Relaxed structures: AuCo on amorphous Al2O3

The learned potential PET-MAD made the oxide and the electrode by melting and quenching. DFT then relaxed the atoms toward forces of 0.1 eV/Å.

A periodic stack of oxide and electrode (Al58Au43Co43O87), relaxed in r2SCAN:
231
Lattice="10.5 0 0 0 10.5 0 0 0 28.2786" pbc="T T T"
O 9.007 2.34 0.118
O 0.928 6.648 0.283
O 8.956 8.281 0.331
Al 1.68 2.975 0.386
O 6.538 6.651 0.359
Al 8.555 10.091 0.448
O 4.492 10.152 0.394
O 9.155 5.764 0.485
O 3.474 2.488 0.618
Al 4.813 1.285 0.697
O 1.911 9.388 1.036
O 0.28 3.924 1.063
Al 5.237 5.711 1.067
Al 7.576 7.705 1.265
O 1.075 1.437 1.368
O 3.627 6.332 1.391
O 7.086 9.332 1.486
Al 0.083 5.592 1.654
Al 9.321 2.27 1.879
O 8.713 0.573 1.957
O 5.965 1.377 2.029
O 7.978 3.4 2.427
O 5.923 4.966 2.458
Al 7.057 0.043 2.754
Al 2.149 9.445 2.753
O 1.274 6.18 2.86
O 7.536 6.972 2.874
Al 7.82 5.113 3.035
Al 2.961 6.464 3
Al 1.136 1.244 3.159
Al 6.586 2.564 3.185
O 10.351 2.458 3.345
O 9.559 5.469 3.257
O 2.84 0.469 3.366
O 0.558 9.995 3.451
O 2.919 8.114 3.667
O 3.502 5.142 3.997
O 6.22 9.392 4.038
O 7.36 1.248 4.128
Al 5.322 4.896 4.147
O 5.249 3.097 4.193
Al 6.768 7.704 4.277
Al 0.286 6.109 4.362
O 7.185 4.685 4.652
O 5.442 6.617 4.755
O 1.556 1.91 5.001
Al 0.2 3.03 4.986
Al 0.265 9.451 5.108
Al 2.792 0.706 5.154
O 0.622 7.674 5.151
O 0.98 4.668 5.251
Al 2.626 8.165 5.513
Al 2.766 4.871 5.629
Al 5.51 9.997 5.604
O 4.442 0.938 5.719
O 7.778 7.789 5.696
Al 7.999 1.268 5.782
O 9.183 2.706 5.813
O 1.921 9.779 5.782
O 9.383 10.25 5.844
Al 5.074 2.621 5.909
Al 7.9 3.962 6.128
O 4.378 8.706 6.062
O 3.051 6.56 6.215
O 3.924 3.835 6.348
O 6.77 2.603 6.439
Al 4.81 7.005 6.408
O 6.966 10.402 6.523
Al 8.251 9.188 6.729
O 8.539 5.247 7.024
Al 7.738 6.735 7.312
O 6.004 6.593 7.531
O 8.513 8.136 8.059
Au 5.693 1.063 9.423
Au 0.674 0.046 9.507
Au 2.562 7.376 9.491
Au 3.198 2.11 9.646
Au 0.535 2.753 9.598
Au 8.396 3.426 9.588
Au 0.281 5.445 9.7
Au 8.346 0.288 9.762
Au 3.024 4.759 9.812
Au 3.424 9.929 9.847
Au 5.658 3.918 9.858
Au 5.292 6.73 9.955
Au 10.211 8.056 9.978
Au 8.035 6.064 10.296
Au 5.775 9.348 11.171
Co 6.979 2.14 11.299
Co 1.729 8.823 11.498
Co 9.299 1.845 11.553
Co 1.849 6.196 11.794
Au 1.706 1.13 11.916
Co 3.931 7.618 11.918
Co 9.981 10.037 11.86
Au 8.143 8.182 11.998
Co 8.028 4.252 12.146
Au 0.107 4.002 12.16
Co 7.822 0.266 12.46
Au 2.771 3.622 12.533
Co 0.036 7.699 12.727
Au 5.484 3.799 12.775
Au 5.242 1.049 12.908
Au 6.139 6.484 12.897
Co 3.41 9.722 12.935
Co 9.174 5.96 13.235
Co 7.874 2.423 13.405
Co 2.263 7.692 13.418
Co 1.016 9.68 13.544
Co 3.601 5.817 13.58
Co 6.438 9.063 13.796
Co 0.966 5.784 13.948
Au 10.134 1.353 13.958
Co 9.167 9.355 14.181
Co 4.442 7.98 14.3
Au 2.568 1.382 14.596
Co 9.953 3.986 14.601
Co 7.325 0.472 14.681
Co 7.924 7.429 14.743
Au 7.449 4.791 14.815
Co 6.12 2.575 15.059
Co 0.519 7.869 15.051
Co 4.885 4.776 15.169
Co 2.616 9.205 15.191
Au 2.346 4.161 15.404
Au 4.858 10.482 15.45
Co 9.636 6.111 15.457
Co 2.682 6.828 15.583
Co 8.42 2.431 15.663
Co 5.783 6.879 15.734
Co 0.505 10.081 15.82
Co 6.954 9.032 16.145
Co 8.87 0.226 16.295
Co 9.305 8.449 16.44
Au 0.572 2.221 16.479
Co 4.092 8.349 16.73
Co 6.779 1.192 16.818
Au 4.31 2.559 16.865
Co 9.314 4.243 16.881
Co 2.524 0.154 16.971
Co 7.025 3.575 17.095
Co 1.541 8.435 17.083
Au 0.78 5.933 17.36
Au 7.85 6.272 17.453
Au 5.194 5.206 17.786
Co 8.828 2.127 17.977
Au 4.927 -0.001 18.335
Au 0.07 0.099 18.404
Au 2.615 4.181 18.399
Au 5.899 7.887 18.488
Au 7.797 9.949 18.539
Co 0.059 3.665 18.647
Au 3.15 6.911 18.651
Au 9.801 7.899 18.771
Au 2.562 1.633 19.078
Au 6.468 2.239 19.146
Co 8.382 4.121 19.056
Au 2.507 9.437 19.294
Au 0.161 2.078 20.494
O 2.485 5.982 20.863
O 8.251 4.4 21.015
O 10.047 7.406 20.957
O 5.919 1.624 21.158
O 5.259 4.348 21.272
Al 1.022 6.661 21.55
O 7.071 6.913 21.524
Al 6.819 5.198 21.589
Al 3.81 5.286 21.74
Al 9.714 3.877 21.915
Al 8.641 7.833 21.882
O 7.612 9.29 21.868
Al 6.767 0.315 21.985
Al 5.939 2.878 22.425
O 0.406 5.161 22.4
Al 5.97 8.113 22.41
O 4.449 6.877 22.544
O 5.303 9.819 22.641
O 1.587 7.703 22.906
O 7.332 1.564 23.127
O 3.073 4.333 23.135
O 6.502 4.578 23.319
O 9.35 3.42 23.535
O 4.818 2.147 23.639
O 9.25 7.514 23.562
Al 1.392 4.728 23.809
Al 3.083 7.122 23.82
Al 4.526 0.29 23.855
O 6.61 7.594 23.972
Al 3.159 2.76 24.23
O 2.866 0.791 24.263
Al 8.421 2.24 24.326
Al 6.02 5.949 24.364
Al 0.358 7.556 24.409
O 1.473 3.17 24.629
O 1.632 6.225 24.757
O 3.421 8.675 24.79
O 4.407 6.291 25.042
Al 8.145 7.565 25.018
O 0.562 9.332 24.964
Al 2.199 9.942 25.195
O 9.71 1.357 25.28
O 5.461 0.341 25.372
O 8.154 9.353 25.487
Al 5.513 2.096 25.642
O 7.232 2.463 25.644
O 7.204 6.07 25.736
O 4.032 3.072 25.784
Al 9.705 10.162 25.843
Al 0.329 2.689 25.886
O 9.748 7.273 26.006
Al 4.416 7.742 26.016
Al 6.639 9.877 26.314
O 10.078 4.107 26.464
O 5.819 8.429 26.631
O 2.295 10.137 26.93
O 1.239 1.988 27.232
Al 6.734 5.489 27.29
O 3.301 7.582 27.386
O 7.436 0.394 27.528
Al 7.444 2.262 27.478
Al 4.036 3.527 27.503
O 5.566 2.203 27.56
O 10.058 10.269 27.593
O 7.538 4.06 27.718
Al 9.914 7.081 27.736
O 2.498 4.459 27.823
O 5.055 4.955 27.752
Al 9.325 4.088 27.999
Al 1.119 0.38 28.149
Al 3.205 9.215 28.133
Al 2.551 6.172 28.159

A periodic stack of oxide and electrode (Al58Au43Co43O87), relaxed in r2SCAN:
231
Lattice="10.5 0 0 0 10.5 0 0 0 28.1799" pbc="T T T"
O 6.614 1.908 0.06
O 1.906 0.987 0.185
Al 8.072 0.97 0.781
O 6.384 6.867 0.764
Al 1.751 7.448 0.869
Al 6.75 3.463 1.115
O 3.692 7.684 1.09
Al 10.179 9.144 1.148
O 4.843 3.232 1.156
O 0.354 2.511 1.301
Al 1.265 4.102 1.328
O 1.492 9.201 1.26
O 1.924 5.846 1.576
O 10.359 7.443 1.558
Al 2.017 0.332 1.784
O 8.042 2.452 1.86
O 10.095 4.668 2.067
O 9.216 10.33 2.075
Al 9.591 3.026 2.372
O 6.694 4.684 2.494
Al 6.761 6.502 2.528
Al 3.913 2.794 2.608
O 3.384 1.091 2.715
O 2.438 3.768 2.723
Al 10.019 6.258 2.782
Al 4.079 7.891 2.839
Al 2.337 5.454 3.238
O 5.825 7.884 3.222
O 8.365 6.698 3.28
O 1.122 0.278 3.382
Al 9.889 0.374 3.66
O 3.778 6.304 3.679
O 3.175 9.033 3.817
O 9.683 2.145 3.878
O 4.912 3.215 4.011
O 0.862 6.084 3.97
Al 6.619 3.987 4.215
Al 2.641 0.511 4.334
O 8.503 4.524 4.78
O 6.297 5.627 4.938
Al 6.059 8.646 4.92
O 5.876 10.325 4.913
O 2.424 2.213 5.109
O 7.165 2.512 5.121
Al 8.084 6.258 5.075
O 9.355 10.065 5.105
Al 8.918 2.911 5.303
Al 4.605 6.055 5.312
Al 3.949 3.082 5.548
O 7.511 7.938 5.597
Al 3.062 8.545 5.576
O 4.686 7.786 5.747
Al 0.764 6.088 5.784
Al 6.316 1.139 5.941
O 9.653 6.848 5.853
O 3.811 4.721 6.008
O 2.846 10.259 5.985
O 1.981 7.315 6.139
Al 9.129 8.533 6.091
O 0.757 4.414 6.184
Al 1.169 2.769 6.424
O 4.731 1.808 6.526
O 9.98 2.026 6.456
Al 9.197 0.448 6.866
O 7.525 0.747 7.099
Al 3.369 0.881 7.334
O 9.674 9.394 7.487
O 2.119 2.051 7.681
Au 2.627 7.382 8.507
Au 3.638 10.1 9.391
Au 6.326 0.118 9.604
Au 5.895 7.861 9.706
Au 0.867 9.344 9.716
Au 0.24 6.69 9.822
Au 9.057 0.566 9.897
Au 1.238 1.618 9.854
Au 7.763 3 10.043
Au 10.329 4.02 9.967
Au 2.494 4.995 10.038
Au 5.267 5.23 9.998
Au 8.027 5.736 10.037
Au 8.537 8.4 10.082
Au 5.027 2.481 10.288
Au 3.479 7.756 10.983
Co 10.027 2.139 11.733
Co 4.648 0.214 11.804
Co 2.958 1.974 11.755
Co 2.376 10.143 11.793
Co 0.22 0.034 11.999
Au 7.316 1.02 12.147
Co 1.41 3.65 12.095
Co 3.854 4.168 12.081
Au 6.638 4.231 12.348
Au 6.421 8.802 12.339
Au 10.038 5.666 12.417
Au 1.241 7.935 12.559
Au 9.162 8.629 12.95
Co 5.04 2.236 13.017
Au 4.915 6.522 12.961
Co 3.71 8.901 13.349
Co 0.996 1.737 13.42
Co 3.257 0.69 13.597
Au 9.018 3.386 13.611
Au 2.235 5.596 13.723
Co 9.354 0.706 13.835
Co 2.921 3.052 13.825
Au 7.654 6.428 13.789
Co 5.393 0.134 14.106
Co 1.269 10.074 14.169
Co 4.789 4.353 14.275
Co 7.204 1.605 14.598
Co 7.573 9.794 14.591
Co 5.689 8.413 14.816
Co 6.88 3.899 15.038
Au 10.068 6.477 15.111
Co 1.661 8.034 15.139
Co 4.982 2.211 15.303
Au 0.764 3.63 15.284
Co 3.74 7.115 15.272
Co 9.959 9.337 15.454
Co 5.834 6.079 15.554
Co 3.643 9.499 15.588
Co 0.098 1.092 15.705
Au 2.63 1.466 15.941
Co 3.295 4.074 15.917
Co 8.826 3.013 16.14
Co 8.436 0.577 16.282
Co 8.096 5.321 16.33
Co 5.993 10.421 16.284
Co 1.754 5.882 16.445
Au 7.83 8.108 16.505
Co 1.421 9.811 16.644
Co 6.8 2.198 16.791
Co 5.445 4.089 16.809
Co 5.165 7.979 16.971
Co 3.999 5.811 17.185
Co 0.312 7.822 17.163
Co 2.702 7.915 17.196
Co 10.221 4.804 17.267
Co 6.375 6.069 17.758
Au 4.511 1.984 17.988
Au 9.8 10.004 18.23
Au 9.98 2.343 18.293
Au 2.052 3.842 18.282
Au 7.709 3.948 18.502
Au 4.109 9.863 18.453
Au 7.092 0.37 18.586
Au 1.848 1.065 18.638
Au 8.932 6.578 18.608
Co 1.641 9.005 19.047
Au 1.255 6.401 19.062
Au 6.532 8.213 19.129
Au 4.854 4.464 19.288
Au 3.945 7.172 19.349
Al 3.082 0.203 20.899
O 1.822 9.428 21.03
O 4.408 1.483 21.056
O 7.318 0.61 21.203
O 7.532 8.146 21.182
O 9.807 3.058 21.373
O 4.535 4.085 21.521
O 9.735 0.325 21.631
O 2.036 1.626 21.646
Al 8.703 1.77 21.689
Al 8.38 9.576 21.756
Al 5.65 0.566 21.855
O 4.465 9.683 21.89
Al 3.488 2.729 21.951
Al 0.51 9.716 22.112
Al 0.831 2.85 22.151
O 5.307 6.875 22.285
Al 7.144 6.864 22.267
O 2.093 4.057 22.517
O 7.07 5.034 22.547
O 9.816 8.487 22.519
Al 5.27 5.138 22.608
Al 4.428 8.279 22.918
O 8.132 2.287 23.348
O 5.879 1.159 23.469
O 7.875 9.79 23.451
Al 7.961 4.023 23.737
O 3.742 2.607 23.786
O 0.982 10.137 23.823
O 0.44 2.488 23.901
O 7.739 7.163 23.891
Al 2.977 4.166 24.041
O 3.002 8.193 24.015
Al 8.991 8.457 24.133
Al 7.491 0.791 24.323
O 4.525 5.091 24.258
O 5.377 8.558 24.41
O 9.371 4.638 24.62
Al 0.266 0.966 24.746
Al 4.856 1.64 24.842
Al 1.517 8.735 24.775
Al 0.296 3.76 25.118
O 0.007 7.885 25.089
Al 6.712 7.785 25.213
O 3.77 0.34 25.326
O 9.149 0.508 25.277
O 7.043 4.136 25.298
O 1.853 4.641 25.328
Al 3.993 9.069 25.44
O 6.387 0.745 25.78
Al 5.382 4.79 25.849
O 8.068 8.696 25.826
O 1.238 1.348 26.138
O 4.765 3.083 26.249
O 6.285 6.442 26.332
O 2.341 9.161 26.307
Al 8.558 4.354 26.364
O 10.001 3.332 26.666
Al 2.656 0.414 26.83
Al 10.255 7.35 26.768
Al 8.778 10.067 26.821
O 5.066 8.719 26.936
Al 2.325 5.247 26.993
O 8.994 6.121 26.97
O 4.046 5.762 27.06
Al 5.883 10.369 27.248
O 1.342 6.74 27.374
O 9.909 8.871 27.602
O 4.338 0.663 27.749
Al 0.459 2.014 27.715
Al 7.404 6.186 27.7
O 9.457 0.953 27.849
Al 4.941 2.299 27.83
O 1.852 3.848 27.892
O 7.4 4.445 27.913
Al 4.818 7.209 27.922
O 7.392 10.009 28.09

A periodic stack of oxide and electrode (Al58Au43Co43O87), relaxed in r2SCAN:
231
Lattice="10.5 0 0 0 10.5 0 0 0 28.1714" pbc="T T T"
O 8.484 8.489 0.068
O 0.269 0.041 0.293
O 6.133 0.102 0.412
O 8.323 1.848 0.499
O 5.887 7.497 0.497
Al 6.792 8.959 0.711
Al 6.625 5.954 0.789
Al 9.553 7.287 0.847
Al 9.836 1.203 1.096
Al 3.561 6.09 1.372
Al 2.426 1.577 1.501
O 5.134 5.128 1.502
Al 2.025 8.834 1.519
O 8.182 6.463 1.694
Al 7.193 0.968 1.796
O 0.551 7.72 1.819
O 0.72 1.986 2.082
O 3.365 2.912 2.143
O 6.155 2.233 2.347
O 3.317 7.722 2.256
O 2.452 10.441 2.286
O 2.278 5.309 2.4
O 7.06 9.639 2.39
Al 5.089 3.555 2.503
O 8.959 0.849 2.632
Al 1.096 6.464 3.069
Al 8.349 6.023 3.369
Al 2.629 3.816 3.524
O 10.099 5.62 3.523
Al 10.274 1.449 3.588
O 7.321 4.7 3.811
Al 2.416 0.309 4.043
O 4.311 4.288 3.973
Al 6.957 8.989 3.998
Al 3.668 7.864 4.094
O 8.182 7.632 4.184
O 5.533 7.968 4.27
O 1.768 7.472 4.357
O 0.681 0.164 4.489
O 2.736 2.002 4.469
O 9.879 2.767 4.622
O 3.439 9.575 4.719
O 1.567 4.516 4.802
Al 10.287 4.49 4.97
O 6.98 10.25 5.349
Al 7.359 4.411 5.538
O 3.899 6.645 5.501
O 5.462 2.424 5.594
Al 4.418 4.944 5.577
O 8.879 5.476 5.781
Al 3.787 2.219 5.934
Al 8.688 7.264 5.855
Al 5.57 7.248 5.973
O 6.018 5.43 6.139
Al 1.312 7.534 6.082
O 10.116 8.248 6.07
Al 0.261 9.944 6.122
Al 6.749 1.446 6.153
O 7.906 2.829 6.279
Al 9.631 2.379 6.432
Al 3.486 9.71 6.547
O 3.388 3.87 6.564
O 7.222 7.83 6.629
Al 1.736 4.502 6.703
O 1.802 9.148 6.694
O 9.851 0.719 6.808
O 0.189 3.704 6.777
O 3.475 0.866 6.931
O 4.934 8.759 6.857
O 1.429 6.152 7.04
Al 6.579 9.462 7.035
O 6.641 0.578 7.694
Au 9.296 0.376 9.54
Au 3.495 1.162 9.531
Au 5.247 3.358 9.458
Au 6.62 8.355 9.489
Co 6.698 0.571 9.59
Au 1.341 9.871 9.604
Au 7.94 3 9.744
Au 2.448 3.844 9.687
Au 4.394 6.031 9.694
Au 1.687 6.596 9.658
Au 3.822 8.745 9.75
Au 7.064 5.664 9.827
Au 9.678 8.088 9.884
Au 9.724 5.364 10.294
Au 0.003 2.758 10.594
Co 7.927 9.471 11.314
Au 6.162 2.008 11.708
Co 2.889 10.406 11.726
Co 0.392 0.458 11.844
Co 2.344 2.098 11.757
Au 5.423 9.826 11.8
Co 8.608 1.045 11.912
Au 1.335 8.217 11.926
Au 4.154 4.11 12.011
Co 6.425 7.475 11.959
Co 8.663 7.176 12.129
Au 1.427 5.167 12.224
Au 3.859 6.997 12.341
Au 6.898 5.069 12.595
Co 9.593 9.23 12.844
Co 0.491 2.793 13.156
Co 8.269 2.883 13.267
Co 9.492 5.067 13.273
Co 4.197 0.913 13.426
Co 7.381 8.912 13.535
Co 1.827 0.772 13.594
Co 3.177 9.165 13.616
Co 10.32 7.227 13.743
Co 6.975 0.695 13.805
Co 2.839 2.843 13.91
Co 5.778 7.236 14.094
Au 5.588 3.008 14.193
Au 9.644 0.813 14.284
Co 1.949 7.028 14.331
Co 8.132 6.843 14.43
Co 1.001 9.257 14.382
Co 5.288 9.527 14.391
Au 3.879 5.254 14.627
Co 1.296 4.467 14.676
Co 9.692 3.464 15
Co 7.703 4.674 15.002
Co 9.32 8.816 15.205
Co 1.093 2.104 15.428
Co 7.782 2.228 15.507
Co 9.99 5.808 15.488
Au 3.023 0.236 15.873
Au 3.742 7.933 15.955
Co 0.717 7.849 16.218
Au 6.941 8.498 16.172
Au 5.865 0.594 16.292
Co 1.968 5.903 16.364
Co 0.316 10.363 16.397
Au 5.821 6.004 16.453
Co 8.478 0.098 16.572
Au 3.028 3.369 16.551
Co 0.438 4.061 16.839
Co 9.738 1.983 16.865
Au 5.821 3.326 16.873
Co 8.498 3.994 16.995
Co 8.408 6.284 17.038
Co 0.115 6.202 17.742
Co 7.672 1.892 17.964
Au 9.437 8.507 18.135
Au 1.428 1.56 18.242
Au 1.715 9.24 18.259
Au 4.205 1.399 18.383
Au 4.49 9.079 18.446
Au 2.899 6.762 18.618
Co 9.477 0.605 18.744
Au 7.066 10.019 18.792
Au 4.227 4.292 18.934
Au 6.746 7.32 18.865
Au 6.956 4.579 19.036
Au 1.534 4.397 19.096
Au 9.543 3.317 19.173
Co 9.137 5.944 19.297
O 9.486 0.705 20.833
Al 8.4 9.699 20.958
O 9.241 5.954 21.189
O 10.09 8.906 21.166
Al 8.152 1.939 21.264
O 2.942 6.659 21.419
O 2.331 9.884 21.432
O 6.839 3.162 21.493
O 4.58 1.216 21.556
O 7.239 0.409 21.738
O 1.239 1.682 21.704
O 3.633 3.782 21.729
O 6.493 5.758 21.726
O 5.001 8.71 21.713
Al 0.515 10.376 21.679
Al 7.959 4.745 21.877
Al 3.168 8.335 21.851
Al 2.863 1.044 21.968
Al 5.139 2.933 21.96
O 9.225 3.225 21.966
Al 9.475 7.508 21.991
O 7.824 8.277 21.983
Al 6.255 7.422 22.081
Al 5.612 10.37 22.154
Al 2.798 5.184 22.36
Al 0.391 3.009 22.529
O 1.032 4.688 22.803
O 10.468 7.313 23.489
O 0.497 10.1 23.464
O 8.443 5.368 23.583
O 2.832 8.128 23.589
O 2.881 1.165 23.741
O 5.25 2.741 23.728
Al 10.263 5.59 23.805
O 5.892 7.279 23.859
O 5.335 10.38 23.878
O 3.67 5.412 24
O 0.333 2.429 24.202
Al 4.107 7.125 24.343
Al 1.312 0.799 24.547
Al 1.086 8.507 24.511
Al 4.431 1.373 24.619
Al 7.095 6.095 24.62
Al 4.702 4.091 24.771
O 6.039 4.974 25.342
Al 5.514 9.473 25.427
O 10.479 5.074 25.476
O 1.901 9.83 25.507
O 3.728 2.874 25.644
Al 0.148 3.178 25.835
O 1.752 7.108 25.793
O 8.223 6.695 25.899
O 4.382 8.068 25.857
O 7.097 9.238 25.986
O 4.72 0.411 26.138
O 10.175 8.929 26.054
O 1.1 1.556 26.297
Al 8.53 8.428 26.409
O 9.034 3.427 26.564
Al 2.533 2.525 26.833
Al 8.963 5.282 26.764
Al 1.261 5.732 26.867
Al 2.974 7.806 26.886
O 1.494 3.935 26.993
Al 0.904 9.925 26.971
O 5.99 2.614 27.373
Al 7.6 3.083 27.609
Al 5.101 1.192 27.653
O 10.212 6.125 27.816
O 7.576 4.867 27.931
O 2.837 6.309 27.922
O 2.231 8.979 27.959
O 3.281 1.559 28.117

A periodic stack of oxide and electrode (Al58Au43Co43O87), relaxed in r2SCAN:
231
Lattice="10.5 0 0 0 10.5 0 0 0 27.3413" pbc="T T T"
O 7.846 2.84 0.081
O 8.803 5.436 0.109
O 8.111 0.097 0.234
Al 4.784 4.845 0.479
O 5.187 3.045 0.669
O 5.794 6.239 0.693
Al 7.578 6.682 0.667
O 3.069 5.028 0.971
O 4.486 0.385 1.077
O 3.665 8.201 1.081
Al 1.99 7.286 1.228
O 0.539 6.042 1.344
Al 2.823 9.858 1.299
Al 0.676 1.784 1.364
Al 6.8 2.905 1.523
O 6.978 8.218 1.597
O 1.506 3.222 1.819
Al 8.449 0.356 1.908
Al 5.251 7.753 1.879
O 2.068 0.836 1.995
O 1.372 8.847 1.977
O 6.927 1.249 2.353
O 9.749 1.518 2.397
O 8.266 6.335 2.379
Al 2.003 4.835 2.486
Al 5.324 0.492 2.634
O 6.61 4.176 2.638
O 9.157 9.42 2.557
Al 9.96 5.973 2.79
O 2.459 6.571 2.854
Al 8.153 8.051 2.988
Al 2.673 2.222 3.084
O 5.244 9.299 3.061
O 5.12 6.683 3.37
O 3.204 3.91 3.501
Al 0.349 8.925 3.493
O 4.278 1.497 3.635
O 0.491 4.864 3.681
Al 6.422 5.441 3.811
O 9.835 7.434 3.862
Al 10.258 1.449 4.104
O 1.428 1.931 4.327
Al 3.372 7.019 4.28
O 7.412 8.143 4.627
O 10.377 10.265 4.601
Al 5.817 8.933 4.717
O 1.745 8.347 4.814
O 8.972 2.043 5.14
Al 3.816 4.294 5.117
O 7.8 5.516 5.059
O 6.036 0.142 5.226
O 5.453 4.843 5.239
O 4.27 8.259 5.312
Al 4.679 1.48 5.45
Al 0.978 4.977 5.383
O 2.7 5.673 5.383
Al 8.771 7.03 5.626
Al 7.419 1.223 5.787
O 6.235 2.5 5.862
O 3.192 0.447 5.96
O 3.519 2.822 5.986
Al 2.942 9.241 5.953
Al 1.935 1.913 6.082
O 10.495 6.205 6.114
Al 6.9 4.216 6.188
O 0.834 3.495 6.288
Al 0.838 7.721 6.362
O 9.774 8.51 6.429
Al 9.85 10.254 6.353
O 0.435 1.114 6.809
Al 9.823 2.646 6.803
O 8.328 0.343 6.943
O 8.39 3.67 7.063
O 2.062 8.537 7.293
Au 7.693 6.931 8.029
Au 4.672 6.367 8.093
Au 5.663 8.835 8.522
Au 5.446 3.792 8.748
Co 8.01 4.435 8.718
Co 3.187 8.647 8.846
Au 5.335 1.06 9.061
Au 10.258 5.561 9.236
Au 2.674 3.47 9.267
Au 7.872 10.166 9.343
Au 2.603 0.751 9.416
Au 10.364 2.899 9.452
Au 2.404 6.275 9.546
Au 9.691 8.127 9.637
Au 7.733 2.296 10.081
Au 10.426 0.302 10.214
Au 6.337 5.985 10.233
Co 4.351 9.62 10.647
Au 1.882 8.897 10.9
Co 6.195 8.438 11.171
Au 5.396 2.809 11.538
Au 3.971 5.095 11.562
Au 1.417 3.827 11.707
Co 8.197 7.187 11.697
Co 10.138 5.773 11.817
Co 8.572 9.44 11.76
Au 7.83 4.476 11.944
Co 4.049 7.708 11.926
Au 6.275 0.324 12.071
Co 1.854 6.517 12.144
Co 10.398 8.001 12.117
Au 3.301 0.958 12.29
Au 9.665 2.268 12.321
Co 5.964 6.567 12.697
Au 0.592 10.362 13.052
Co 7.026 8.515 13.31
Co 2.274 8.328 13.505
Co 4.488 9.345 13.472
Co 9.873 4.497 13.675
Co 8.364 6.292 13.781
Au 8.349 0.439 13.918
Au 4.215 3.578 13.91
Co 3.606 6.374 13.851
Co 0.341 6.692 13.943
Co 1.808 4.93 13.973
Co 9.245 8.456 14.027
Au 7.02 2.944 14.137
Co 4.981 0.985 14.34
Au 1.69 2.399 14.264
Co 5.374 7.648 14.649
Co 6.246 5.427 14.695
Co 2.74 10.417 14.699
Co 9.519 2.748 15.014
Co 0.815 8.61 15.341
Co 6.482 9.687 15.291
Co 7.449 7.506 15.521
Co 3.423 8.354 15.513
Co 8.4 4.831 15.618
Co 1.954 6.515 15.682
Au 0.3 0.634 15.755
Co 0.254 4.793 15.757
Co 2.884 4.326 15.949
Co 9.61 6.909 15.852
Co 6.184 1.58 16.106
Co 5.404 3.844 16.122
Co 4.418 6.085 16.055
Co 8.823 9.382 16.078
Co 4.518 10.34 16.278
Co 8.344 1.27 16.354
Co 5.545 8.107 16.923
Co 6.626 5.811 16.972
Au 2.133 2.249 17.38
Au 2.111 9.888 17.376
Au 9.988 2.868 17.611
Au 7.321 3.394 17.742
Co 9.267 5.402 17.799
Au 0.401 7.651 17.934
Au 6.929 10.285 17.925
Au 1.478 4.961 18.043
Au 3.14 7.29 18.04
Au 4.711 1.954 18.089
Au 8.114 7.745 18.052
Au 9.763 10.349 18.228
Au 4.333 4.695 18.31
Au 4.431 9.703 18.832
Au 5.686 7.081 19.242
O 9.402 5.54 19.722
O 0.054 0.246 20.358
Al 10.252 6.954 20.492
O 2.963 0.054 20.607
O 1.257 7.998 20.844
Al 1.386 9.77 20.838
O 7.836 1.447 20.916
Al 8.999 4.356 20.914
Al 9.517 1.34 21.176
O 10.184 3.042 21.162
O 7.291 4.11 21.205
O 4.934 2.606 21.315
Al 3.537 1.48 21.393
O 9.038 7.811 21.387
O 0.839 5.654 21.493
Al 6.675 2.498 21.58
O 6.243 6.965 21.616
O 2.567 2.96 21.747
Al 1.098 3.896 21.862
Al 2.083 6.894 22.067
O 3.384 5.571 22.208
Al 4.097 3.926 22.322
O 3.573 8.009 22.279
Al 7.583 8.104 22.252
O 8.985 5.226 22.514
Al 7.209 5.538 22.45
Al 4.761 6.693 22.68
O 1.525 10.019 22.652
O 7.069 9.611 22.829
O 9.495 0.8 22.927
O 5.633 4.868 22.948
O 4.036 0.628 22.962
Al 3.22 9.557 23
O 6.614 1.856 23.336
Al 7.796 0.499 23.476
O 0.758 4.186 23.564
Al 10.325 5.763 23.582
O 7.522 6.976 23.681
O 1.116 7.102 23.711
Al 0.424 0.27 23.779
O 4.266 3.255 24.022
Al 4.981 1.658 24.053
O 4.961 6.638 24.5
O 1.075 1.682 24.683
O 3.136 8.967 24.685
Al 5.106 4.793 24.755
Al 0.331 3.303 24.996
Al 1.514 8.182 25.145
O 8.058 0.283 25.232
O 9.688 5.565 25.213
Al 6.604 7.047 25.192
O 0.612 9.749 25.213
O 9.146 2.925 25.364
O 6.743 5.059 25.539
O 4.789 0.914 25.67
O 5.781 8.927 25.906
Al 4.197 9.658 25.921
Al 8.303 4.373 26.106
Al 1.445 0.734 26.175
O 4.08 4.578 26.19
O 0.958 4.265 26.4
O 7.803 7.693 26.447
Al 7.429 9.465 26.375
Al 8.714 1.508 26.496
O 1.312 7.226 26.659
O 2.669 2.194 26.85
Al 0.03 5.834 26.842
O 2.661 10.098 26.861
Al 2.557 3.963 26.955
O 0.032 1.296 27.145
Al 4.315 1.685 27.227
